Relaxed point defects in NiSi2 (Fm-3m)

Each is one defect in a periodic cell, named by the atoms that it adds and removes. Nearby atoms may have rearranged, and its site needn't be the most stable one. Unless it was free, the lattice is the bulk crystal's, which may come from another functional.

One interstitial H atom (HNi16Si32), relaxed in PBEsol with the lattice free:
49
Lattice="5.387 -5.3869 -5.3869 5.3869 5.3869 5.387 5.387 -5.3869 5.3869" pbc="T T T"
Ni 5.386 -2.699 -2.696
Si 6.739 -4.039 -1.355
Si 9.42 -6.734 -1.344
Si 9.42 -4.051 -1.344
Si 4.045 -1.358 -1.344
Si 6.728 -1.358 -1.344
Ni 8.08 -2.698 -0.004
Ni 5.386 -0.006 -0.003
Ni 10.773 -0.005 0.04
Si 9.431 -6.745 1.338
Si 9.431 -4.039 1.338
Si 9.42 -1.358 1.349
Si 4.033 -1.347 1.338
Si 6.739 -1.347 1.338
Si 1.352 1.348 1.349
Si 4.033 1.336 1.338
Si 6.739 1.336 1.338
Si 9.42 1.347 1.349
Si 6.704 -4.074 1.372
Ni 8.122 -5.392 2.69
Ni 13.424 -5.392 2.69
Ni 5.386 -2.656 2.69
Ni 10.773 -2.699 2.691
Ni 2.692 -0.005 2.691
Ni 8.079 -0.006 2.691
Ni 5.386 2.645 2.69
Si 6.704 -4.074 4.008
Si 9.431 -4.04 4.044
Si 12.114 -4.04 4.043
Si 9.42 -1.358 4.032
Si 12.126 -1.358 4.032
Si 6.739 -1.347 4.044
Si 6.739 1.336 4.043
Si 9.42 1.347 4.032
Ni 10.773 -0.005 5.342
Ni 8.08 -2.699 5.384
Ni 13.467 -2.699 5.384
Ni 5.386 -0.005 5.384
Ni 8.079 2.688 5.384
Si 6.727 -1.358 6.725
Si 6.727 1.348 6.725
Si 6.739 4.029 6.736
Si 9.455 -1.323 6.76
Si 12.091 -1.323 6.76
Si 9.455 1.313 6.76
H 10.774 -0.004 8.076
Si 9.456 -1.323 9.395
Si 12.091 -1.323 9.395
Si 9.455 1.312 9.395
